Relaxed structures: P-3m1 SnSe2(0001) on R3m InSe(0001)

1 cell of SnSe2(0001) on 1 of InSe(0001), with [2-1-10] along [1-210]; the film is strained by +4.9% and +4.9% in the plane and −5.2% along its normal. The learned potential PET-MAD placed the film on the substrate, for up to three pairs of terminations. DFT then relaxed up to 6 Å on each side of the interface, with the rest of the substrate held and the rest of the film rigid, and the same atoms of each slab alone.

The strained slab of P-3m1 SnSe2(0001) alone (8 Se and 4 Sn atoms), relaxed in r2SCAN+rVV10:
12
Lattice="4.022 0 0 -2.011 3.4832 0 0 0 34.56" pbc="T T F"
Se 4.006 0.007 6.96
Sn 1.996 1.169 8.459
Se -0.016 2.328 9.972
Se 4 0.011 12.814
Sn 1.988 1.172 14.326
Se -0.023 2.333 15.839
Se 4 0.011 18.71
Sn 1.988 1.172 20.222
Se -0.023 2.333 21.735
Se -0.005 0.027 24.587
Sn 2.003 1.184 26.099
Se -0.011 2.348 27.6
